Relaxed structures from a DFT study of the reaction SiMe3* → SiMe2* + Me* (further dissociation; following SiMe3(NMe2) → SiMe3* + NMe2*; the grafted Si is bonded to three Cu of the surface) on bare Cu(111)

They can include metastable forms and reference structures, such as a clean host or a free molecule. Learned potentials proposed many of the starting structures, and made any amorphous part.

A slab (C5Cu64H15NSi), relaxed in r2SCAN+rVV10 with the first 32 atoms held:
86
Lattice="10.07 0 0 -5.035 8.7209 0 0 0 22.5" pbc="T T F"
Cu 0 1.454 6
Cu 2.518 1.454 6
Cu 5.035 1.454 6
Cu 7.553 1.454 6
Cu -1.259 3.634 6
Cu 1.259 3.634 6
Cu 3.776 3.634 6
Cu 6.294 3.634 6
Cu -2.517 5.814 6
Cu 0 5.814 6
Cu 2.517 5.814 6
Cu 5.035 5.814 6
Cu -3.776 7.994 6
Cu -1.259 7.994 6
Cu 1.259 7.994 6
Cu 3.776 7.994 6
Cu 1.259 0.727 8.056
Cu 3.776 0.727 8.056
Cu 6.294 0.727 8.056
Cu 8.811 0.727 8.056
Cu 0 2.907 8.056
Cu 2.517 2.907 8.056
Cu 5.035 2.907 8.056
Cu 7.552 2.907 8.056
Cu -1.259 5.087 8.056
Cu 1.259 5.087 8.056
Cu 3.776 5.087 8.056
Cu 6.294 5.087 8.056
Cu -2.518 7.267 8.056
Cu 0 7.267 8.056
Cu 2.518 7.267 8.056
Cu 5.035 7.267 8.056
Cu 2.506 0.002 10.091
Cu 1.248 2.185 10.081
Cu 3.764 2.19 10.081
Cu 6.29 2.185 10.129
Cu 8.786 2.175 10.116
Cu -0.002 4.365 10.077
Cu 2.521 4.384 10.098
Cu 7.529 4.35 10.117
Cu -1.266 6.54 10.08
Cu 1.274 6.543 10.099
Cu 3.772 6.546 10.076
Cu 6.273 6.539 10.103
Cu -0.004 8.716 10.081
Cu 5.016 8.715 10.104
Cu 7.555 0.028 10.157
Cu 5.055 4.359 10.156
Cu 4.95 1.413 12.069
Cu 0.001 1.454 12.106
Cu 2.481 1.454 12.128
Cu 1.265 3.643 12.11
Cu 3.745 3.622 12.116
Cu -1.204 3.672 12.076
Cu -2.528 5.827 12.101
Cu -0.001 5.83 12.106
Cu -3.78 8.004 12.124
Cu -1.288 7.977 12.126
Cu 1.223 7.987 12.116
Cu 2.536 5.838 12.187
Cu 5.002 5.834 12.187
Cu 3.769 7.971 12.191
Cu 7.532 1.451 12.286
Cu 6.271 3.629 12.284
N 6.915 2.552 13.866
H 5.098 1.474 14.184
H -1.338 3.638 14.16
Si 3.842 6.586 14.341
C 5.901 1.969 14.749
C 7.935 3.144 14.737
H 8.047 0.209 14.774
H 5.487 4.738 14.817
H 6.298 6.305 14.835
H 9.805 0.132 14.907
H 2.331 4.633 14.872
H 1.421 6.147 14.921
C 5.377 5.783 15.106
C 3.843 8.314 15.117
C 2.384 5.688 15.155
H 6.34 1.219 15.42
H 8.413 2.38 15.363
H 5.428 2.737 15.377
H 7.499 3.906 15.396
H 2.538 5.745 16.24
H 5.26 5.831 16.197
H 3.756 8.182 16.203

A slab (C5Cu64H15NSi), relaxed in r2SCAN+rVV10 with the first 32 atoms held:
86
Lattice="10.07 0 0 -5.035 8.7209 0 0 0 22.5" pbc="T T F"
Cu 0 1.454 6
Cu 2.518 1.454 6
Cu 5.035 1.454 6
Cu 7.552 1.454 6
Cu -1.259 3.634 6
Cu 1.259 3.634 6
Cu 3.776 3.634 6
Cu 6.294 3.634 6
Cu -2.518 5.814 6
Cu 0 5.814 6
Cu 2.518 5.814 6
Cu 5.035 5.814 6
Cu -3.776 7.994 6
Cu -1.259 7.994 6
Cu 1.259 7.994 6
Cu 3.776 7.994 6
Cu 1.259 0.727 8.056
Cu 3.776 0.727 8.056
Cu 6.294 0.727 8.056
Cu 8.811 0.727 8.056
Cu 0 2.907 8.056
Cu 2.518 2.907 8.056
Cu 5.035 2.907 8.056
Cu 7.552 2.907 8.056
Cu -1.259 5.087 8.056
Cu 1.259 5.087 8.056
Cu 3.776 5.087 8.056
Cu 6.294 5.087 8.056
Cu -2.518 7.267 8.056
Cu 0 7.267 8.056
Cu 2.518 7.267 8.056
Cu 5.035 7.267 8.056
Cu 2.514 0.003 10.093
Cu 5.023 0.008 10.099
Cu 7.536 0.007 10.085
Cu 10.063 -0.001 10.085
Cu 1.276 2.171 10.111
Cu 3.775 2.184 10.084
Cu 8.804 2.179 10.078
Cu -0.005 4.37 10.078
Cu 2.519 4.365 10.087
Cu 5.052 4.355 10.121
Cu 7.544 4.365 10.129
Cu -3.767 6.532 10.118
Cu 1.244 6.548 10.081
Cu 3.765 6.549 10.081
Cu 6.271 2.205 10.166
Cu -1.296 6.543 10.16
Cu 0.014 1.439 12.119
Cu 7.563 1.434 12.111
Cu -1.191 3.593 12.067
Cu 1.272 3.641 12.108
Cu 3.765 3.642 12.104
Cu 0.012 5.822 12.117
Cu 2.494 5.823 12.121
Cu 4.964 5.856 12.08
Cu -3.796 8.011 12.105
Cu 1.254 7.993 12.116
Cu 3.758 8.009 12.126
Cu 2.545 1.45 12.186
Cu 4.997 1.448 12.202
Cu -1.267 8.011 12.181
Cu 6.312 3.625 12.287
Cu -2.527 5.819 12.292
N 6.944 4.705 13.865
H -1.231 3.758 14.155
H 5.066 5.665 14.199
Si 3.66 1.112 14.381
C -2.064 4.188 14.732
H 5.956 2.124 14.75
C 5.899 5.212 14.758
H -1.596 7.351 14.803
H 6.006 0.37 14.924
H 1.62 2.488 14.922
H 3.057 3.508 14.873
H -3.152 8.176 14.956
C 5.402 1.259 15.119
C 2.682 2.527 15.176
C -2.082 8.263 15.163
H 7.631 3.399 15.398
H 5.478 4.402 15.371
H -1.643 4.988 15.357
H 6.297 5.979 15.434
H 5.281 1.365 16.205
H -1.94 8.322 16.249
H 2.779 2.44 16.266

A slab (C5Cu64H15NSi), relaxed in r2SCAN+rVV10 with the first 32 atoms held:
86
Lattice="10.07 0 0 -5.035 8.7209 0 0 0 22.5" pbc="T T F"
Cu 0 1.454 6
Cu 2.518 1.454 6
Cu 5.035 1.454 6
Cu 7.553 1.454 6
Cu -1.259 3.634 6
Cu 1.259 3.634 6
Cu 3.776 3.634 6
Cu 6.294 3.634 6
Cu -2.517 5.814 6
Cu 0 5.814 6
Cu 2.517 5.814 6
Cu 5.035 5.814 6
Cu -3.776 7.994 6
Cu -1.259 7.994 6
Cu 1.259 7.994 6
Cu 3.776 7.994 6
Cu 1.259 0.727 8.056
Cu 3.776 0.727 8.056
Cu 6.294 0.727 8.056
Cu 8.811 0.727 8.056
Cu 0 2.907 8.056
Cu 2.517 2.907 8.056
Cu 5.035 2.907 8.056
Cu 7.552 2.907 8.056
Cu -1.259 5.087 8.056
Cu 1.259 5.087 8.056
Cu 3.776 5.087 8.056
Cu 6.294 5.087 8.056
Cu -2.518 7.267 8.056
Cu 0 7.267 8.056
Cu 2.518 7.267 8.056
Cu 5.035 7.267 8.056
Cu 2.507 0.006 10.084
Cu 5.025 0.006 10.079
Cu 7.549 0.004 10.13
Cu 1.26 2.187 10.079
Cu 3.78 2.189 10.083
Cu 8.788 2.17 10.113
Cu -0.006 4.359 10.084
Cu 2.521 4.37 10.083
Cu 5.032 4.366 10.092
Cu 7.541 4.362 10.091
Cu -1.29 6.531 10.115
Cu 1.254 6.541 10.078
Cu 6.283 6.541 10.092
Cu 5.009 8.716 10.113
Cu 6.315 2.185 10.166
Cu 3.787 6.566 10.166
Cu 0.056 1.495 12.07
Cu 2.524 1.461 12.124
Cu 5 1.452 12.115
Cu -1.26 3.644 12.097
Cu 3.759 3.634 12.114
Cu 1.26 3.651 12.122
Cu -0.025 5.798 12.114
Cu 2.492 5.801 12.112
Cu -3.775 8.002 12.101
Cu -1.294 7.995 12.118
Cu 1.175 7.957 12.072
Cu 6.28 3.662 12.195
Cu -2.559 5.799 12.197
Cu 5.046 5.802 12.199
Cu 7.535 1.451 12.284
Cu 3.762 7.997 12.286
N 8.18 0.374 13.865
H -0.057 1.431 14.166
H 1.319 8.029 14.178
Si 6.254 5.074 14.349
C 9.193 0.973 14.739
C 2.132 8.506 14.747
H 6.995 2.694 14.766
H 4.635 6.959 14.792
H 5.243 2.84 14.909
H -1.375 5.426 14.906
H 3.82 5.397 14.901
H -2.238 6.967 14.913
C 6.191 3.343 15.115
C 4.75 5.927 15.123
C -2.321 5.908 15.165
H 9.642 0.223 15.404
H 6.708 0.549 15.389
H 8.761 1.761 15.372
H 2.571 7.734 15.392
H 6.29 3.464 16.201
H 4.899 5.924 16.21
H -2.462 5.824 16.251

A slab (C5Cu64H15NSi), relaxed in r2SCAN+rVV10 with the first 32 atoms held:
86
Lattice="10.07 0 0 -5.035 8.7209 0 0 0 22.5" pbc="T T F"
Cu 0 1.454 6
Cu 2.518 1.454 6
Cu 5.035 1.454 6
Cu 7.553 1.454 6
Cu -1.259 3.634 6
Cu 1.259 3.634 6
Cu 3.776 3.634 6
Cu 6.294 3.634 6
Cu -2.517 5.814 6
Cu 0 5.814 6
Cu 2.517 5.814 6
Cu 5.035 5.814 6
Cu -3.776 7.994 6
Cu -1.259 7.994 6
Cu 1.259 7.994 6
Cu 3.776 7.994 6
Cu 1.259 0.727 8.056
Cu 3.776 0.727 8.056
Cu 6.294 0.727 8.056
Cu 8.811 0.727 8.056
Cu 0 2.907 8.056
Cu 2.517 2.907 8.056
Cu 5.035 2.907 8.056
Cu 7.552 2.907 8.056
Cu -1.259 5.087 8.056
Cu 1.259 5.087 8.056
Cu 3.776 5.087 8.056
Cu 6.294 5.087 8.056
Cu -2.518 7.267 8.056
Cu 0 7.267 8.056
Cu 2.518 7.267 8.056
Cu 5.035 7.267 8.056
Cu 5.011 0.027 10.122
Cu 7.552 0.004 10.127
Cu 1.257 2.188 10.069
Cu 3.778 2.192 10.09
Cu 6.312 2.167 10.14
Cu 8.786 2.175 10.111
Cu -0.011 4.359 10.08
Cu 2.546 4.354 10.114
Cu 5.038 4.368 10.105
Cu 7.521 4.359 10.127
Cu -3.774 6.544 10.081
Cu -1.267 6.538 10.084
Cu 1.251 6.531 10.078
Cu 3.772 6.579 10.139
Cu -2.527 8.718 10.08
Cu 5.022 8.711 10.123
Cu 0.049 1.505 12.068
Cu 2.492 1.455 12.089
Cu -1.261 3.64 12.116
Cu 1.262 3.653 12.111
Cu -0.015 5.79 12.132
Cu 2.502 5.807 12.114
Cu 5.028 5.849 12.109
Cu 1.181 7.949 12.06
Cu -1.302 7.98 12.141
Cu 5.001 1.461 12.179
Cu 3.778 3.638 12.2
Cu 6.277 3.623 12.206
Cu -2.504 5.782 12.167
Cu -3.787 8.022 12.165
Cu 7.554 1.427 12.25
Cu 3.769 7.999 12.308
N 8.155 0.397 13.866
C 5.011 2.862 13.869
Si -2.946 7.001 14.059
H -0.163 1.575 14.178
H 1.383 7.919 14.169
H 4.99 1.842 14.283
H 5.905 3.342 14.295
H 4.146 3.378 14.312
C 9.114 1.067 14.744
H -0.871 8.293 14.706
C 2.142 8.473 14.741
H 4.996 5.846 14.788
C -1.686 7.789 15.227
C 5.888 6.242 15.276
H 9.603 0.349 15.418
H 6.651 0.489 15.367
H 8.617 1.831 15.36
H 2.629 7.749 15.41
H 6.372 5.428 15.827
H -1.257 7.019 15.876
H -2.195 8.523 15.861
H 5.58 6.994 16.009

A slab (C5Cu64H15NSi), relaxed in r2SCAN+rVV10 with the first 32 atoms held:
86
Lattice="10.07 0 0 -5.035 8.7209 0 0 0 22.5" pbc="T T F"
Cu 0 1.454 6
Cu 2.518 1.454 6
Cu 5.035 1.454 6
Cu 7.553 1.454 6
Cu -1.259 3.634 6
Cu 1.259 3.634 6
Cu 3.776 3.634 6
Cu 6.294 3.634 6
Cu -2.517 5.814 6
Cu 0 5.814 6
Cu 2.517 5.814 6
Cu 5.035 5.814 6
Cu -3.776 7.994 6
Cu -1.259 7.994 6
Cu 1.259 7.994 6
Cu 3.776 7.994 6
Cu 1.259 0.727 8.056
Cu 3.776 0.727 8.056
Cu 6.294 0.727 8.056
Cu 8.811 0.727 8.056
Cu 0 2.907 8.056
Cu 2.517 2.907 8.056
Cu 5.035 2.907 8.056
Cu 7.552 2.907 8.056
Cu -1.259 5.087 8.056
Cu 1.259 5.087 8.056
Cu 3.776 5.087 8.056
Cu 6.294 5.087 8.056
Cu -2.518 7.267 8.056
Cu 0 7.267 8.056
Cu 2.518 7.267 8.056
Cu 5.035 7.267 8.056
Cu 5.011 0.003 10.1
Cu 7.557 0.007 10.121
Cu 1.262 2.184 10.07
Cu 3.777 2.194 10.083
Cu 6.309 2.175 10.143
Cu 8.791 2.172 10.099
Cu -0.006 4.375 10.1
Cu 2.535 4.36 10.093
Cu 5.026 4.368 10.069
Cu 7.529 4.378 10.122
Cu -1.273 6.539 10.097
Cu 1.243 6.528 10.095
Cu 6.294 6.533 10.117
Cu 3.781 6.569 10.145
Cu -2.515 8.714 10.112
Cu 5.011 8.713 10.111
Cu 1.214 7.973 12.044
Cu 5 1.447 12.129
Cu 0.05 1.495 12.065
Cu 2.517 1.455 12.121
Cu -1.27 3.618 12.084
Cu 1.257 3.643 12.106
Cu 2.492 5.8 12.103
Cu -3.808 8.012 12.111
Cu 3.769 3.601 12.164
Cu 6.267 3.639 12.153
Cu -2.518 5.829 12.216
Cu -0.037 5.806 12.194
Cu 5.041 5.836 12.188
Cu -1.29 7.977 12.197
Cu 7.534 1.463 12.273
Cu 3.751 7.994 12.315
N 8.148 0.407 13.865
C -1.232 6.532 13.893
Si 4.781 4.486 14.052
H -0.074 1.424 14.189
H 1.268 8.102 14.156
H -2.101 6.023 14.332
H -0.345 6.03 14.309
H -1.235 7.55 14.31
H 7.002 3.409 14.686
C 2.069 8.585 14.734
C 9.172 0.964 14.751
H 2.593 5.466 14.817
C 6.13 3.816 15.203
H 6.638 0.657 15.337
C 3.468 5.029 15.299
H 9.61 0.181 15.387
H 8.749 1.74 15.406
H 2.476 7.83 15.421
H 5.695 3.024 15.821
H 3.145 4.162 15.884
H 6.464 4.613 15.876
H 3.896 5.76 15.994

A slab (C5Cu64H15NSi), relaxed in r2SCAN+rVV10 with the first 32 atoms held:
86
Lattice="10.07 0 0 -5.035 8.7209 0 0 0 22.5" pbc="T T F"
Cu 0 1.454 6
Cu 2.518 1.454 6
Cu 5.035 1.454 6
Cu 7.553 1.454 6
Cu -1.259 3.634 6
Cu 1.259 3.634 6
Cu 3.776 3.634 6
Cu 6.294 3.634 6
Cu -2.517 5.814 6
Cu 0 5.814 6
Cu 2.517 5.814 6
Cu 5.035 5.814 6
Cu -3.776 7.994 6
Cu -1.259 7.994 6
Cu 1.259 7.994 6
Cu 3.776 7.994 6
Cu 1.259 0.727 8.056
Cu 3.776 0.727 8.056
Cu 6.294 0.727 8.056
Cu 8.811 0.727 8.056
Cu 0 2.907 8.056
Cu 2.517 2.907 8.056
Cu 5.035 2.907 8.056
Cu 7.552 2.907 8.056
Cu -1.259 5.087 8.056
Cu 1.259 5.087 8.056
Cu 3.776 5.087 8.056
Cu 6.294 5.087 8.056
Cu -2.518 7.267 8.056
Cu 0 7.267 8.056
Cu 2.518 7.267 8.056
Cu 5.035 7.267 8.056
Cu 2.506 0 10.096
Cu 7.558 0.011 10.126
Cu 1.257 2.183 10.073
Cu 3.782 2.191 10.075
Cu 6.314 2.177 10.141
Cu 8.789 2.171 10.103
Cu -0.008 4.354 10.077
Cu 2.533 4.362 10.092
Cu 5.03 4.366 10.065
Cu 7.53 4.39 10.134
Cu -1.27 6.542 10.097
Cu 1.263 6.538 10.078
Cu 6.281 6.54 10.11
Cu 3.776 6.573 10.144
Cu -0.033 8.719 10.111
Cu 5.032 8.697 10.158
Cu 0.051 1.499 12.069
Cu 2.519 1.487 12.094
Cu 5.01 1.451 12.121
Cu -1.264 3.65 12.1
Cu 1.253 3.642 12.117
Cu 0.01 5.781 12.093
Cu 2.496 5.802 12.119
Cu 1.191 7.951 12.06
Cu 3.767 3.593 12.153
Cu 6.272 3.643 12.157
Cu -2.515 5.831 12.208
Cu 5.011 5.816 12.165
Cu -3.762 7.994 12.196
Cu -1.289 7.99 12.191
Cu 7.54 1.463 12.269
Cu 3.752 7.995 12.32
N 8.151 0.417 13.868
C -2.47 7.337 13.888
Si 4.66 4.507 14.054
H -0.066 1.429 14.183
H 1.274 8.107 14.176
H -2.448 6.324 14.313
H -3.367 7.823 14.302
H -1.61 7.871 14.32
C 9.166 0.995 14.748
H 6.917 3.504 14.682
C 2.067 8.616 14.745
H 2.451 5.444 14.827
C 6.043 3.904 15.202
H 6.627 0.704 15.318
C 3.35 5.048 15.303
H 9.585 0.231 15.421
H 8.743 1.798 15.369
H 2.474 7.885 15.457
H 6.368 4.732 15.842
H 5.639 3.123 15.854
H 3.065 4.194 15.925
H 3.77 5.814 15.964

A slab (C5Cu64H15NSi), relaxed in r2SCAN+rVV10 with the first 32 atoms held:
86
Lattice="10.07 0 0 -5.035 8.7209 0 0 0 22.5" pbc="T T F"
Cu 0 1.454 6
Cu 2.518 1.454 6
Cu 5.035 1.454 6
Cu 7.552 1.454 6
Cu -1.259 3.634 6
Cu 1.259 3.634 6
Cu 3.776 3.634 6
Cu 6.294 3.634 6
Cu -2.518 5.814 6
Cu 0 5.814 6
Cu 2.518 5.814 6
Cu 5.035 5.814 6
Cu -3.776 7.994 6
Cu -1.259 7.994 6
Cu 1.259 7.994 6
Cu 3.776 7.994 6
Cu 1.259 0.727 8.056
Cu 3.776 0.727 8.056
Cu 6.294 0.727 8.056
Cu 8.811 0.727 8.056
Cu 0 2.907 8.056
Cu 2.518 2.907 8.056
Cu 5.035 2.907 8.056
Cu 7.552 2.907 8.056
Cu -1.259 5.087 8.056
Cu 1.259 5.087 8.056
Cu 3.776 5.087 8.056
Cu 6.294 5.087 8.056
Cu -2.518 7.267 8.056
Cu 0 7.267 8.056
Cu 2.518 7.267 8.056
Cu 5.035 7.267 8.056
Cu 2.5 0.003 10.088
Cu 5.027 0.008 10.08
Cu 7.56 0.006 10.128
Cu 1.259 2.182 10.073
Cu 3.776 2.19 10.082
Cu 6.308 2.172 10.147
Cu 8.788 2.2 10.142
Cu -0.008 4.359 10.088
Cu 2.533 4.367 10.082
Cu 5.026 4.37 10.069
Cu 7.533 4.365 10.114
Cu -3.766 6.524 10.133
Cu -1.272 6.536 10.102
Cu 1.238 6.522 10.109
Cu 3.785 6.573 10.148
Cu 5.009 8.709 10.115
Cu 4.999 1.444 12.13
Cu 0.054 1.489 12.065
Cu 2.515 1.451 12.135
Cu 1.284 3.627 12.082
Cu 6.242 3.635 12.134
Cu 2.501 5.804 12.107
Cu -3.78 7.997 12.127
Cu -1.293 8.025 12.099
Cu 1.182 7.963 12.062
Cu 3.755 3.597 12.151
Cu -1.264 3.667 12.173
Cu -2.517 5.823 12.227
Cu -0.021 5.801 12.184
Cu 5.046 5.836 12.199
Cu 7.533 1.468 12.269
Cu 3.749 8.001 12.321
N 8.148 0.431 13.869
C -1.181 5.073 13.876
Si 4.663 4.494 14.054
H -0.062 1.437 14.174
H 1.264 8.137 14.19
H -1.168 4.055 14.294
H -2.046 5.58 14.326
H -0.289 5.571 14.288
C 9.178 0.992 14.743
H 6.729 3.157 14.692
H 2.566 5.668 14.794
C 2.066 8.636 14.753
C 5.918 3.672 15.21
H 6.636 0.726 15.33
C 3.401 5.17 15.288
H 9.613 0.217 15.39
H 8.763 1.779 15.392
H 2.475 7.906 15.464
H 5.38 2.936 15.817
H 3.007 4.344 15.888
H 6.349 4.413 15.891
H 3.884 5.879 15.968
